Relaxed crystal structures

ZrOsSi (Pnma), relaxed in r2SCAN:
{"group": "Pnma", "cell": {"a": 6.44, "b": 4.071, "c": 7.411}, "sites": [["Zr", "4c", 0.0084, 0.25, 0.6857], ["Os", "4c", 0.1616, 0.25, 0.0588], ["Si", "4c", 0.7896, 0.25, 0.1206]]}

ZrOsSi (Ima2), relaxed in r2SCAN:
{"group": "Ima2", "cell": {"a": 7.444, "b": 11.507, "c": 6.677}, "sites": [["Zr", "4b", 0.25, 0.1984, 0.04], ["Zr", "4b", 0.25, 0.7806, 0.0186], ["Zr", "4b", 0.25, 0.997, 0.6615], ["Os", "8c", 0.0257, 0.1235, 0.3659], ["Os", "4a", 0, 0, -0.0024], ["Si", "8c", 0.0063, 0.3327, 0.2411], ["Si", "4b", 0.25, 0.9761, 0.2502]]}

ZrOsSi (P-62m), relaxed in r2SCAN:
{"group": "P-62m", "cell": {"a": 6.647, "c": 3.748}, "sites": [["Zr", "3f", 0.4159, 0, 0], ["Os", "3g", 0.7549, 0, 0.5], ["Si", "1a", 0, 0, 0], ["Si", "2d", "1/3", "2/3", 0.5]]}

ZrSiB (P63/mmc), relaxed in r2SCAN:
{"group": "P6_3/mmc", "cell": {"a": 3.509, "c": 7.4}, "sites": [["Zr", "2a", 0, 0, 0], ["B", "2c", "1/3", "2/3", 0.25], ["Si", "2d", "1/3", "2/3", 0.75]]}

ZrSiB (Cmcm), relaxed in r2SCAN:
{"group": "Cmcm", "cell": {"a": 3.513, "b": 14.793, "c": 3.279}, "sites": [["Zr", "4c", 0, 0.0969, 0.25], ["B", "4c", 0, 0.4784, 0.25], ["Si", "4c", 0, 0.7486, 0.25]]}

ZrIrSi (P-62m), relaxed in r2SCAN:
{"group": "P-62m", "cell": {"a": 6.461, "c": 3.973}, "sites": [["Zr", "3f", 0.4255, 0, 0], ["Ir", "3g", 0.7529, 0, 0.5], ["Si", "1a", 0, 0, 0], ["Si", "2d", "1/3", "2/3", 0.5]]}
